Relaxed structures from a DFT study of an adlayer of PF3 on Si-terminated hexagonal MoSi2(10-11)

They can include metastable forms and reference structures, such as a clean host or a free molecule. Learned potentials proposed many of the starting structures, and made any amorphous part.

A slab (F3Mo18PSi42), relaxed in rev-vdW-DF2 with the first 27 atoms held:
64
Lattice="10.3614 0 0 -1.1248 10.3002 0 0 0 25" pbc="T T F"
Si 4.466 0.665 6
Si 9.451 2.389 6.018
Si 7.545 4.098 6
Si 2.169 5.822 6.018
Si 0.262 7.532 6
Si 5.248 9.255 6.018
Si 1.502 1.751 6.596
Si 4.58 5.184 6.596
Si 7.659 8.617 6.596
Si 7.383 1.099 7.139
Mo 5.476 2.832 7.148
Si 0.1 4.532 7.139
Mo 8.555 6.265 7.148
Si 3.179 7.965 7.139
Mo 1.273 9.699 7.148
Mo 9.818 0.487 7.717
Mo 2.536 3.92 7.717
Mo 5.614 7.354 7.717
Si 3.408 1.566 8.296
Mo 8.417 3.292 8.287
Si 6.487 4.999 8.296
Mo 1.134 6.726 8.287
Si -0.796 8.433 8.296
Mo 4.213 10.159 8.287
Si 0.491 2.657 8.839
Si 3.57 6.09 8.839
Si 6.649 9.524 8.839
Si 1.392 0.368 9.373
Si 6.37 2.101 9.419
Si 4.477 3.803 9.37
Si 9.454 5.528 9.433
Si 7.532 7.239 9.38
Si 2.158 8.964 9.429
Si 1.508 4.899 10.045
Si 8.777 1.467 10.075
Si 4.565 8.347 10.079
Mo 2.35 2.552 10.48
Mo 5.448 5.992 10.477
Mo 8.502 9.404 10.486
Si 4.274 0.828 10.573
Si 7.357 4.268 10.601
Si 0.073 7.705 10.621
Mo 6.701 0.197 11.168
Mo 9.787 3.62 11.152
Mo 2.521 7.042 11.163
Mo 5.262 3.028 11.604
Mo 1.065 9.925 11.611
Si 3.385 4.684 11.835
Mo 8.362 6.481 11.771
Si 6.458 8.159 11.844
Si 0.324 1.283 11.853
Si 7.678 2.384 12.217
Si 0.486 5.764 12.176
Si 3.453 9.287 12.236
Si 8.744 0.061 12.826
Si 3.238 1.735 12.823
Si 6.067 5.095 12.812
Si 4.566 6.94 12.824
Si 9.396 8.76 12.832
Si 1.492 3.44 12.864
P 8.485 6.141 14.115
F 8.425 4.683 14.753
F -0.54 6.541 14.906
F 7.499 6.86 15.126

A slab (F3Mo18PSi42), relaxed in rev-vdW-DF2 with the first 27 atoms held:
64
Lattice="10.3614 0 0 -1.1248 10.3002 0 0 0 25" pbc="T T F"
Si 4.466 0.665 6
Si 9.451 2.389 6.018
Si 7.545 4.098 6
Si 2.169 5.822 6.018
Si 0.262 7.532 6
Si 5.248 9.255 6.018
Si 1.502 1.751 6.596
Si 4.58 5.184 6.596
Si 7.659 8.617 6.596
Si 7.383 1.099 7.139
Mo 5.476 2.832 7.148
Si 0.1 4.532 7.139
Mo 8.555 6.265 7.148
Si 3.179 7.965 7.139
Mo 1.273 9.699 7.148
Mo 9.818 0.487 7.717
Mo 2.536 3.92 7.717
Mo 5.614 7.354 7.717
Si 3.408 1.566 8.296
Mo 8.417 3.292 8.287
Si 6.487 4.999 8.296
Mo 1.134 6.726 8.287
Si -0.796 8.433 8.296
Mo 4.213 10.159 8.287
Si 0.491 2.657 8.839
Si 3.57 6.09 8.839
Si 6.649 9.524 8.839
Si 1.39 0.378 9.378
Si 6.37 2.11 9.421
Si 4.465 3.807 9.371
Si 7.556 7.234 9.369
Si 2.168 8.98 9.415
Si 9.421 5.504 9.451
Si 8.79 1.494 10.093
Si 1.483 4.911 10.127
Si 4.57 8.341 10.06
Mo 2.315 2.558 10.5
Mo 5.426 5.995 10.47
Si 0.07 7.729 10.539
Mo 8.507 9.422 10.481
Si 4.276 0.835 10.565
Si 7.378 4.278 10.622
Mo 6.707 0.176 11.142
Mo 2.498 7.077 11.144
Mo 5.267 3.041 11.599
Mo 9.815 3.604 11.559
Mo 8.328 6.489 11.626
Mo 1.078 9.903 11.615
Si 0.325 1.217 11.811
Si 6.454 8.129 11.834
Si 3.468 4.787 11.851
Si 7.583 2.291 12.198
Si 0.413 6.03 12.226
Si 3.477 9.263 12.216
Si 3.349 1.63 12.82
Si 6.226 5.183 12.814
Si 9.406 8.606 12.83
Si 7.602 10.25 12.841
Si 1.824 3.434 12.888
Si 4.558 6.942 12.853
P 9.557 3.692 13.939
F 8.145 3.877 14.658
F 9.972 2.432 14.811
F -0.087 4.795 14.839

A slab (F6Mo18P2Si42), relaxed in rev-vdW-DF2 with the first 27 atoms held:
68
Lattice="10.3614 0 0 -1.1248 10.3002 0 0 0 25" pbc="T T F"
Si 4.466 0.665 6
Si 9.451 2.389 6.018
Si 7.545 4.098 6
Si 2.169 5.822 6.018
Si 0.262 7.532 6
Si 5.248 9.255 6.018
Si 1.502 1.751 6.596
Si 4.58 5.184 6.596
Si 7.659 8.617 6.596
Si 7.383 1.099 7.139
Mo 5.476 2.832 7.148
Si 0.1 4.532 7.139
Mo 8.555 6.265 7.148
Si 3.179 7.965 7.139
Mo 1.273 9.699 7.148
Mo 9.818 0.487 7.717
Mo 2.536 3.92 7.717
Mo 5.614 7.354 7.717
Si 3.408 1.566 8.296
Mo 8.417 3.292 8.287
Si 6.487 4.999 8.296
Mo 1.134 6.726 8.287
Si -0.796 8.433 8.296
Mo 4.213 10.159 8.287
Si 0.491 2.657 8.839
Si 3.57 6.09 8.839
Si 6.649 9.524 8.839
Si 1.399 0.365 9.367
Si 6.379 2.088 9.426
Si 4.46 3.804 9.375
Si 9.459 5.516 9.43
Si 7.536 7.233 9.377
Si 2.168 8.96 9.414
Si 8.798 1.45 10.033
Si 1.518 4.894 10.035
Si 4.581 8.329 10.065
Mo 2.38 2.551 10.481
Mo 5.456 5.966 10.488
Mo 8.505 9.395 10.489
Si 4.282 0.822 10.579
Si 7.367 4.265 10.608
Si 0.079 7.697 10.597
Mo 9.807 3.605 11.148
Mo 6.709 0.184 11.15
Mo 2.526 7.045 11.157
Mo 1.067 9.898 11.6
Si 0.303 1.251 11.847
Mo 5.285 3.019 11.77
Mo 8.376 6.488 11.782
Si 3.364 4.688 11.861
Si 6.466 8.162 11.863
Si 7.785 2.335 12.166
Si 0.497 5.778 12.162
Si 3.473 9.258 12.207
Si 2.973 1.655 12.809
Si 6.159 5.216 12.802
Si 4.551 6.954 12.829
Si -0.954 8.769 12.819
Si 8.74 0.049 12.866
Si 1.464 3.489 12.86
P 5.363 2.556 14.104
P 8.599 6.214 14.124
F 5.241 1.087 14.709
F 8.619 4.764 14.764
F 6.709 2.877 14.904
F -0.435 6.688 14.889
F 4.409 3.301 15.126
F 7.594 6.892 15.143

A slab (F6Mo18P2Si42), relaxed in rev-vdW-DF2 with the first 27 atoms held:
68
Lattice="10.3614 0 0 -1.1248 10.3002 0 0 0 25" pbc="T T F"
Si 4.466 0.665 6
Si 9.451 2.389 6.018
Si 7.545 4.098 6
Si 2.169 5.822 6.018
Si 0.262 7.532 6
Si 5.248 9.255 6.018
Si 1.502 1.751 6.596
Si 4.58 5.184 6.596
Si 7.659 8.617 6.596
Si 7.383 1.099 7.139
Mo 5.476 2.832 7.148
Si 0.1 4.532 7.139
Mo 8.555 6.265 7.148
Si 3.179 7.965 7.139
Mo 1.273 9.699 7.148
Mo 9.818 0.487 7.717
Mo 2.536 3.92 7.717
Mo 5.614 7.354 7.717
Si 3.408 1.566 8.296
Mo 8.417 3.292 8.287
Si 6.487 4.999 8.296
Mo 1.134 6.726 8.287
Si -0.796 8.433 8.296
Mo 4.213 10.159 8.287
Si 0.491 2.657 8.839
Si 3.57 6.09 8.839
Si 6.649 9.524 8.839
Si 1.377 0.37 9.38
Si 6.364 2.099 9.431
Si 4.469 3.799 9.37
Si 9.447 5.533 9.415
Si 7.555 7.236 9.372
Si 2.175 8.962 9.433
Si 4.591 8.338 10.048
Si 8.781 1.462 10.053
Si 1.496 4.896 10.069
Mo 2.341 2.535 10.489
Mo 5.43 5.989 10.475
Mo 8.528 9.419 10.48
Si 4.278 0.842 10.621
Si 7.343 4.264 10.575
Si 0.078 7.698 10.597
Mo 6.736 0.18 11.183
Mo 9.78 3.623 11.159
Mo 2.506 7.053 11.158
Mo 5.261 3.065 11.602
Mo 8.338 6.45 11.604
Si 0.29 1.286 11.833
Si 3.396 4.714 11.846
Mo 1.083 9.912 11.775
Si 6.463 8.106 11.852
Si 7.645 2.424 12.245
Si 0.401 5.812 12.206
Si 3.568 9.213 12.182
Si 8.772 0.013 12.825
Si 3.243 1.888 12.839
Si 1.463 3.486 12.826
Si 6.286 5.169 12.81
Si 9.167 8.495 12.813
Si 4.561 6.878 12.864
P 1.211 9.574 14.119
P 8.141 2.27 14.596
F 1.167 8.114 14.758
F 2.54 9.989 14.915
F 0.212 10.278 15.128
F 9.574 2.176 15.238
F 7.711 3.62 15.298
F 7.316 1.289 15.51

A slab (F9Mo18P3Si42), relaxed in rev-vdW-DF2 with the first 27 atoms held:
72
Lattice="10.3614 0 0 -1.1248 10.3002 0 0 0 25" pbc="T T F"
Si 4.466 0.665 6
Si 9.451 2.389 6.018
Si 7.545 4.098 6
Si 2.169 5.822 6.018
Si 0.262 7.532 6
Si 5.248 9.255 6.018
Si 1.502 1.751 6.596
Si 4.58 5.184 6.596
Si 7.659 8.617 6.596
Si 7.383 1.099 7.139
Mo 5.476 2.832 7.148
Si 0.1 4.532 7.139
Mo 8.555 6.265 7.148
Si 3.179 7.965 7.139
Mo 1.273 9.699 7.148
Mo 9.818 0.487 7.717
Mo 2.536 3.92 7.717
Mo 5.614 7.354 7.717
Si 3.408 1.566 8.296
Mo 8.417 3.292 8.287
Si 6.487 4.999 8.296
Mo 1.134 6.726 8.287
Si -0.796 8.433 8.296
Mo 4.213 10.159 8.287
Si 0.491 2.657 8.839
Si 3.57 6.09 8.839
Si 6.649 9.524 8.839
Si 1.384 0.364 9.37
Si 6.386 2.078 9.421
Si 4.463 3.797 9.37
Si 9.465 5.511 9.421
Si 7.542 7.231 9.37
Si 2.183 8.945 9.421
Si 8.811 1.446 10.029
Si 1.528 4.88 10.029
Si 4.607 8.313 10.029
Mo 2.385 2.526 10.487
Mo 5.464 5.959 10.487
Mo 8.543 9.393 10.487
Si 4.296 0.817 10.582
Si 7.375 4.251 10.582
Si 0.092 7.684 10.582
Mo 6.738 0.168 11.143
Mo 9.817 3.602 11.143
Mo 2.534 7.035 11.142
Mo 5.297 3.024 11.786
Mo 8.375 6.457 11.786
Mo 1.093 9.891 11.786
Si 0.288 1.258 11.878
Si 3.368 4.691 11.879
Si 6.446 8.124 11.879
Si 7.797 2.347 12.164
Si 0.514 5.781 12.164
Si 3.593 9.213 12.164
Si 3.072 1.786 12.778
Si 6.152 5.218 12.778
Si 9.231 8.652 12.777
Si 8.735 0.066 12.87
Si 1.452 3.501 12.87
Si 4.531 6.933 12.87
P 5.478 2.629 14.126
P 8.553 6.067 14.127
P 1.272 9.498 14.126
F 5.698 1.158 14.66
F 8.777 4.598 14.664
F 1.497 8.027 14.66
F 6.686 3.232 14.969
F -0.603 6.675 14.971
F 2.477 10.105 14.971
F 4.371 3.108 15.154
F 7.443 6.546 15.153
F 0.162 9.973 15.153

A slab (F9Mo18P3Si42), relaxed in rev-vdW-DF2 with the first 27 atoms held:
72
Lattice="10.3614 0 0 -1.1248 10.3002 0 0 0 25" pbc="T T F"
Si 4.466 0.665 6
Si 9.451 2.389 6.018
Si 7.545 4.098 6
Si 2.169 5.822 6.018
Si 0.262 7.532 6
Si 5.248 9.255 6.018
Si 1.502 1.751 6.596
Si 4.58 5.184 6.596
Si 7.659 8.617 6.596
Si 7.383 1.099 7.139
Mo 5.476 2.832 7.148
Si 0.1 4.532 7.139
Mo 8.555 6.265 7.148
Si 3.179 7.965 7.139
Mo 1.273 9.699 7.148
Mo 9.818 0.487 7.717
Mo 2.536 3.92 7.717
Mo 5.614 7.354 7.717
Si 3.408 1.566 8.296
Mo 8.417 3.292 8.287
Si 6.487 4.999 8.296
Mo 1.134 6.726 8.287
Si -0.796 8.433 8.296
Mo 4.213 10.159 8.287
Si 0.491 2.657 8.839
Si 3.57 6.09 8.839
Si 6.649 9.524 8.839
Si 1.381 0.37 9.375
Si 6.38 2.083 9.43
Si 4.457 3.8 9.377
Si 9.451 5.527 9.413
Si 7.556 7.231 9.367
Si 2.176 8.953 9.426
Si 8.8 1.461 10.038
Si 4.594 8.318 10.035
Si 1.504 4.894 10.063
Mo 2.378 2.531 10.485
Mo 5.425 5.963 10.49
Mo 8.537 9.418 10.481
Si 4.289 0.83 10.607
Si 7.361 4.263 10.597
Si 0.077 7.69 10.578
Mo 6.728 0.173 11.15
Mo 9.81 3.613 11.159
Mo 2.504 7.05 11.153
Mo 8.349 6.465 11.599
Mo 5.298 3.056 11.783
Si 6.463 8.12 11.849
Mo 1.081 9.886 11.772
Si 0.283 1.254 11.862
Si 3.387 4.729 11.867
Si 7.782 2.349 12.169
Si 0.394 5.827 12.204
Si 3.579 9.202 12.171
Si 3.087 1.781 12.795
Si 1.475 3.51 12.82
Si 6.33 5.335 12.818
Si 9.13 8.52 12.81
Si 8.749 0.056 12.864
Si 4.54 6.918 12.87
P 5.513 2.784 14.128
P 1.149 9.459 14.111
F 1.036 7.993 14.736
F 5.554 1.334 14.764
F 6.826 3.281 14.898
F 2.487 9.795 14.916
F 4.489 3.445 15.139
F 0.182 10.203 15.12
P -0.186 5.149 15.582
F 9.624 3.665 15.739
F 8.809 5.92 15.843
F 0.436 5.309 17.035

A slab (F12Mo18P4Si42), relaxed in rev-vdW-DF2 with the first 27 atoms held:
76
Lattice="10.3614 0 0 -1.1248 10.3002 0 0 0 25" pbc="T T F"
Si 4.466 0.665 6
Si 9.451 2.389 6.018
Si 7.545 4.098 6
Si 2.169 5.822 6.018
Si 0.262 7.532 6
Si 5.248 9.255 6.018
Si 1.502 1.751 6.596
Si 4.58 5.184 6.596
Si 7.659 8.617 6.596
Si 7.383 1.099 7.139
Mo 5.476 2.832 7.148
Si 0.1 4.532 7.139
Mo 8.555 6.265 7.148
Si 3.179 7.965 7.139
Mo 1.273 9.699 7.148
Mo 9.818 0.487 7.717
Mo 2.536 3.92 7.717
Mo 5.614 7.354 7.717
Si 3.408 1.566 8.296
Mo 8.417 3.292 8.287
Si 6.487 4.999 8.296
Mo 1.134 6.726 8.287
Si -0.796 8.433 8.296
Mo 4.213 10.159 8.287
Si 0.491 2.657 8.839
Si 3.57 6.09 8.839
Si 6.649 9.524 8.839
Si 1.383 0.364 9.371
Si 6.387 2.079 9.421
Si 4.463 3.797 9.371
Si 9.466 5.51 9.421
Si 7.542 7.231 9.369
Si 2.182 8.945 9.421
Si 8.811 1.448 10.031
Si 1.529 4.88 10.033
Si 4.606 8.313 10.028
Mo 2.387 2.524 10.485
Mo 5.464 5.96 10.488
Mo 8.543 9.394 10.483
Si 4.296 0.818 10.583
Si 7.375 4.252 10.584
Si 0.092 7.683 10.581
Mo 6.738 0.17 11.142
Mo 9.817 3.603 11.146
Mo 2.533 7.036 11.142
Mo 5.297 3.023 11.786
Mo 8.373 6.464 11.783
Mo 1.093 9.888 11.79
Si 0.288 1.256 11.883
Si 3.371 4.694 11.885
Si 6.443 8.128 11.873
Si 7.8 2.349 12.169
Si 0.509 5.783 12.169
Si 3.596 9.215 12.165
Si 3.068 1.783 12.78
Si 6.149 5.218 12.782
Si 9.233 8.662 12.768
Si 8.733 0.067 12.872
Si 1.457 3.505 12.858
Si 4.529 6.935 12.87
P 5.475 2.619 14.125
P 8.524 6.126 14.126
P 1.279 9.463 14.128
F 1.537 7.986 14.631
F 5.668 1.145 14.658
F 8.695 4.661 14.705
F 6.694 3.197 14.969
F -0.616 6.705 14.971
F 2.463 10.086 14.986
F 7.423 6.66 15.133
F 4.375 3.122 15.152
F 0.154 9.884 15.159
F 9.971 2.111 15.659
P 0.662 3.203 16.156
F 1.794 2.2 16.648
F -0.001 3.496 17.572

A slab (F12Mo18P4Si42), relaxed in rev-vdW-DF2 with the first 27 atoms held:
76
Lattice="10.3614 0 0 -1.1248 10.3002 0 0 0 25" pbc="T T F"
Si 4.466 0.665 6
Si 9.451 2.389 6.018
Si 7.545 4.098 6
Si 2.169 5.822 6.018
Si 0.262 7.532 6
Si 5.248 9.255 6.018
Si 1.502 1.751 6.596
Si 4.58 5.184 6.596
Si 7.659 8.617 6.596
Si 7.383 1.099 7.139
Mo 5.476 2.832 7.148
Si 0.1 4.532 7.139
Mo 8.555 6.265 7.148
Si 3.179 7.965 7.139
Mo 1.273 9.699 7.148
Mo 9.818 0.487 7.717
Mo 2.536 3.92 7.717
Mo 5.614 7.354 7.717
Si 3.408 1.566 8.296
Mo 8.417 3.292 8.287
Si 6.487 4.999 8.296
Mo 1.134 6.726 8.287
Si -0.796 8.433 8.296
Mo 4.213 10.159 8.287
Si 0.491 2.657 8.839
Si 3.57 6.09 8.839
Si 6.649 9.524 8.839
Si 1.379 0.372 9.373
Si 6.378 2.065 9.425
Si 4.452 3.797 9.392
Si 9.463 5.526 9.405
Si 7.559 7.223 9.362
Si 2.176 8.964 9.411
Si 8.809 1.447 10.02
Si 4.582 8.304 10.024
Si 1.512 4.885 10.058
Mo 2.383 2.528 10.49
Si 7.385 4.239 10.522
Mo 8.533 9.409 10.482
Si 4.292 0.824 10.593
Mo 5.425 5.943 10.591
Si 0.067 7.685 10.57
Mo 9.822 3.606 11.147
Mo 2.465 7.062 11.109
Mo 6.737 0.144 11.16
Mo 8.362 6.448 11.602
Mo 5.326 3.013 11.826
Si 6.497 8.12 11.789
Mo 1.079 9.885 11.772
Si 0.276 1.25 11.861
Si 3.378 4.717 11.905
Si 7.814 2.345 12.144
Si 0.407 5.821 12.199
Si 3.535 9.219 12.163
Si 3.071 1.77 12.799
Si 1.471 3.51 12.826
Si 6.531 5.122 12.766
Si 4.386 6.997 12.752
Si 9.123 8.499 12.816
Si 8.767 0.052 12.865
P 5.589 2.471 14.112
P 1.103 9.456 14.109
F 5.635 0.968 14.602
P 5.568 6.173 14.707
F 1.051 7.979 14.716
F 6.949 2.869 14.855
F 2.399 9.843 14.954
F 0.087 10.153 15.105
F 4.63 3.043 15.234
F 6.056 7.606 15.167
P 0.037 5.226 15.493
F 4.234 5.916 15.529
F 9.555 3.893 15.693
F 6.472 5.408 15.786
F 9.346 6.248 16.1
F 0.981 5.093 16.762

A slab (F12Mo18P4Si42), relaxed in rev-vdW-DF2 with the first 27 atoms held:
76
Lattice="10.3614 0 0 -1.1248 10.3002 0 0 0 25" pbc="T T F"
Si 4.466 0.665 6
Si 9.451 2.389 6.018
Si 7.545 4.098 6
Si 2.169 5.822 6.018
Si 0.262 7.532 6
Si 5.248 9.255 6.018
Si 1.502 1.751 6.596
Si 4.58 5.184 6.596
Si 7.659 8.617 6.596
Si 7.383 1.099 7.139
Mo 5.476 2.832 7.148
Si 0.1 4.532 7.139
Mo 8.555 6.265 7.148
Si 3.179 7.965 7.139
Mo 1.273 9.699 7.148
Mo 9.818 0.487 7.717
Mo 2.536 3.92 7.717
Mo 5.614 7.354 7.717
Si 3.408 1.566 8.296
Mo 8.417 3.292 8.287
Si 6.487 4.999 8.296
Mo 1.134 6.726 8.287
Si -0.796 8.433 8.296
Mo 4.213 10.159 8.287
Si 0.491 2.657 8.839
Si 3.57 6.09 8.839
Si 6.649 9.524 8.839
Si 1.384 0.364 9.369
Si 6.386 2.078 9.421
Si 4.462 3.798 9.371
Si 9.466 5.512 9.421
Si 7.541 7.231 9.371
Si 2.183 8.944 9.421
Si 8.809 1.446 10.028
Si 1.528 4.881 10.031
Si 4.607 8.313 10.033
Mo 2.385 2.527 10.483
Mo 5.466 5.957 10.485
Mo 8.543 9.393 10.488
Si 4.296 0.816 10.581
Si 7.375 4.251 10.583
Si 0.092 7.685 10.584
Mo 6.737 0.169 11.142
Mo 9.817 3.603 11.143
Mo 2.535 7.036 11.146
Mo 5.297 3.021 11.79
Mo 8.376 6.457 11.786
Mo 1.09 9.897 11.783
Si 0.286 1.261 11.873
Si 3.367 4.69 11.883
Si 6.45 8.127 11.884
Si 7.8 2.348 12.165
Si 0.518 5.782 12.169
Si 3.588 9.216 12.169
Si 3.076 1.795 12.768
Si 6.148 5.216 12.78
Si 9.228 8.651 12.782
Si 8.733 0.068 12.87
Si 1.451 3.5 12.872
Si 4.536 6.938 12.858
P 5.483 2.596 14.128
P 8.555 6.051 14.125
P 1.242 9.559 14.126
F 5.742 1.119 14.631
F 8.748 4.577 14.657
F 1.413 8.094 14.705
F 6.667 3.219 14.986
F -0.587 6.628 14.968
F 2.464 10.138 14.971
F 0.141 10.094 15.133
F 4.357 3.016 15.16
F 7.456 6.554 15.152
F 2.692 5.542 15.655
P 3.743 6.633 16.157
F 4.874 5.629 16.648
F 3.078 6.921 17.573

A slab (F12Mo18P4Si42), relaxed in rev-vdW-DF2 with the first 27 atoms held:
76
Lattice="10.3614 0 0 -1.1248 10.3002 0 0 0 25" pbc="T T F"
Si 4.466 0.665 6
Si 9.451 2.389 6.018
Si 7.545 4.098 6
Si 2.169 5.822 6.018
Si 0.262 7.532 6
Si 5.248 9.255 6.018
Si 1.502 1.751 6.596
Si 4.58 5.184 6.596
Si 7.659 8.617 6.596
Si 7.383 1.099 7.139
Mo 5.476 2.832 7.148
Si 0.1 4.532 7.139
Mo 8.555 6.265 7.148
Si 3.179 7.965 7.139
Mo 1.273 9.699 7.148
Mo 9.818 0.487 7.717
Mo 2.536 3.92 7.717
Mo 5.614 7.354 7.717
Si 3.408 1.566 8.296
Mo 8.417 3.292 8.287
Si 6.487 4.999 8.296
Mo 1.134 6.726 8.287
Si -0.796 8.433 8.296
Mo 4.213 10.159 8.287
Si 0.491 2.657 8.839
Si 3.57 6.09 8.839
Si 6.649 9.524 8.839
Si 1.384 0.364 9.369
Si 6.386 2.078 9.421
Si 4.462 3.798 9.371
Si 9.466 5.512 9.421
Si 7.541 7.231 9.371
Si 2.183 8.944 9.42
Si 8.809 1.446 10.028
Si 1.528 4.881 10.03
Si 4.607 8.313 10.033
Mo 2.385 2.527 10.483
Mo 5.465 5.957 10.485
Mo 8.543 9.393 10.488
Si 4.296 0.816 10.581
Si 7.375 4.251 10.583
Si 0.092 7.685 10.584
Mo 6.737 0.169 11.142
Mo 9.817 3.603 11.143
Mo 2.535 7.036 11.145
Mo 5.297 3.022 11.79
Mo 8.376 6.457 11.786
Mo 1.09 9.897 11.783
Si 0.286 1.261 11.873
Si 3.366 4.69 11.883
Si 6.45 8.127 11.885
Si 7.8 2.348 12.165
Si 0.518 5.782 12.169
Si 3.588 9.216 12.169
Si 3.076 1.795 12.767
Si 6.148 5.216 12.78
Si 9.229 8.652 12.782
Si 8.733 0.068 12.869
Si 1.451 3.5 12.872
Si 4.535 6.938 12.858
P 5.482 2.595 14.128
P 8.555 6.054 14.125
P 1.242 9.56 14.127
F 5.743 1.119 14.631
F 8.744 4.579 14.658
F 1.415 8.096 14.707
F 6.665 3.221 14.986
F -0.585 6.629 14.966
F 2.463 10.143 14.972
F 0.141 10.094 15.133
F 4.356 3.013 15.16
F 7.458 6.56 15.151
F 2.693 5.548 15.665
P 3.758 6.631 16.158
F 4.894 5.619 16.62
F 3.12 6.909 17.588

A slab (F12Mo18P4Si42), relaxed in rev-vdW-DF2 with the first 27 atoms held:
76
Lattice="10.3614 0 0 -1.1248 10.3002 0 0 0 25" pbc="T T F"
Si 4.466 0.665 6
Si 9.451 2.389 6.018
Si 7.545 4.098 6
Si 2.169 5.822 6.018
Si 0.262 7.532 6
Si 5.248 9.255 6.018
Si 1.502 1.751 6.596
Si 4.58 5.184 6.596
Si 7.659 8.617 6.596
Si 7.383 1.099 7.139
Mo 5.476 2.832 7.148
Si 0.1 4.532 7.139
Mo 8.555 6.265 7.148
Si 3.179 7.965 7.139
Mo 1.273 9.699 7.148
Mo 9.818 0.487 7.717
Mo 2.536 3.92 7.717
Mo 5.614 7.354 7.717
Si 3.408 1.566 8.296
Mo 8.417 3.292 8.287
Si 6.487 4.999 8.296
Mo 1.134 6.726 8.287
Si -0.796 8.433 8.296
Mo 4.213 10.159 8.287
Si 0.491 2.657 8.839
Si 3.57 6.09 8.839
Si 6.649 9.524 8.839
Si 1.385 0.363 9.371
Si 6.386 2.077 9.421
Si 4.463 3.797 9.37
Si 9.465 5.512 9.421
Si 7.541 7.231 9.37
Si 2.184 8.944 9.421
Si 8.81 1.445 10.029
Si 1.528 4.881 10.027
Si 4.606 8.315 10.037
Mo 2.385 2.529 10.484
Mo 5.465 5.958 10.485
Mo 8.543 9.392 10.486
Si 4.295 0.815 10.582
Si 7.375 4.249 10.581
Si 0.093 7.687 10.584
Mo 6.736 0.169 11.145
Mo 9.818 3.602 11.141
Mo 2.536 7.038 11.147
Mo 5.298 3.024 11.786
Mo 8.377 6.452 11.784
Mo 1.088 9.897 11.789
Si 0.284 1.26 11.878
Si 3.369 4.691 11.875
Si 6.448 8.123 11.887
Si 7.799 2.346 12.164
Si 0.521 5.781 12.161
Si 3.586 9.222 12.178
Si 3.08 1.793 12.768
Si 6.155 5.222 12.776
Si 9.219 8.645 12.78
Si 8.734 0.066 12.869
Si 1.454 3.499 12.87
Si 4.536 6.936 12.866
P 5.478 2.641 14.126
P 8.591 6.028 14.115
P 1.22 9.548 14.139
F 8.817 4.551 14.631
F 5.685 1.166 14.666
F 1.493 8.097 14.707
F -0.552 6.625 14.948
F 6.689 3.234 14.971
F 2.38 10.224 15.002
F 0.076 9.997 15.14
F 4.371 3.127 15.15
F 7.495 6.487 15.164
F 6.383 9.217 15.914
P 4.953 8.551 16.16
F 5.422 7.376 17.122
F 4.444 9.556 17.281

A slab (F12Mo18P4Si42), relaxed in rev-vdW-DF2 with the first 27 atoms held:
76
Lattice="10.3614 0 0 -1.1248 10.3002 0 0 0 25" pbc="T T F"
Si 4.466 0.665 6
Si 9.451 2.389 6.018
Si 7.545 4.098 6
Si 2.169 5.822 6.018
Si 0.262 7.532 6
Si 5.248 9.255 6.018
Si 1.502 1.751 6.596
Si 4.58 5.184 6.596
Si 7.659 8.617 6.596
Si 7.383 1.099 7.139
Mo 5.476 2.832 7.148
Si 0.1 4.532 7.139
Mo 8.555 6.265 7.148
Si 3.179 7.965 7.139
Mo 1.273 9.699 7.148
Mo 9.818 0.487 7.717
Mo 2.536 3.92 7.717
Mo 5.614 7.354 7.717
Si 3.408 1.566 8.296
Mo 8.417 3.292 8.287
Si 6.487 4.999 8.296
Mo 1.134 6.726 8.287
Si -0.796 8.433 8.296
Mo 4.213 10.159 8.287
Si 0.491 2.657 8.839
Si 3.57 6.09 8.839
Si 6.649 9.524 8.839
Si 1.385 0.363 9.372
Si 6.386 2.077 9.421
Si 4.463 3.797 9.37
Si 9.465 5.513 9.421
Si 7.54 7.231 9.37
Si 2.184 8.944 9.421
Si 8.81 1.445 10.028
Si 1.529 4.881 10.027
Si 4.606 8.315 10.038
Mo 2.385 2.529 10.483
Mo 5.465 5.957 10.485
Mo 8.543 9.392 10.486
Si 4.294 0.815 10.581
Si 7.375 4.249 10.581
Si 0.093 7.687 10.584
Mo 6.736 0.168 11.146
Mo 9.818 3.602 11.141
Mo 2.536 7.038 11.148
Mo 5.298 3.024 11.787
Mo 8.378 6.451 11.784
Mo 1.087 9.898 11.789
Si 0.283 1.261 11.878
Si 3.369 4.691 11.875
Si 6.448 8.122 11.888
Si 7.799 2.346 12.164
Si 0.522 5.781 12.16
Si 3.584 9.223 12.179
Si 3.081 1.795 12.766
Si 6.155 5.222 12.777
Si 9.218 8.644 12.781
Si 8.733 0.066 12.869
Si 1.454 3.499 12.87
Si 4.536 6.936 12.866
P 5.478 2.64 14.126
P 8.595 6.023 14.114
P 1.212 9.557 14.141
F 8.817 4.545 14.627
F 5.683 1.165 14.665
F 1.487 8.109 14.714
F -0.543 6.615 14.944
F 6.69 3.231 14.971
F 2.367 10.239 15.005
F 4.371 3.127 15.15
F 0.064 10.007 15.137
F 7.503 6.485 15.165
F 6.331 9.177 15.894
P 4.898 8.514 16.128
F 5.362 7.309 17.054
F 4.399 9.49 17.279
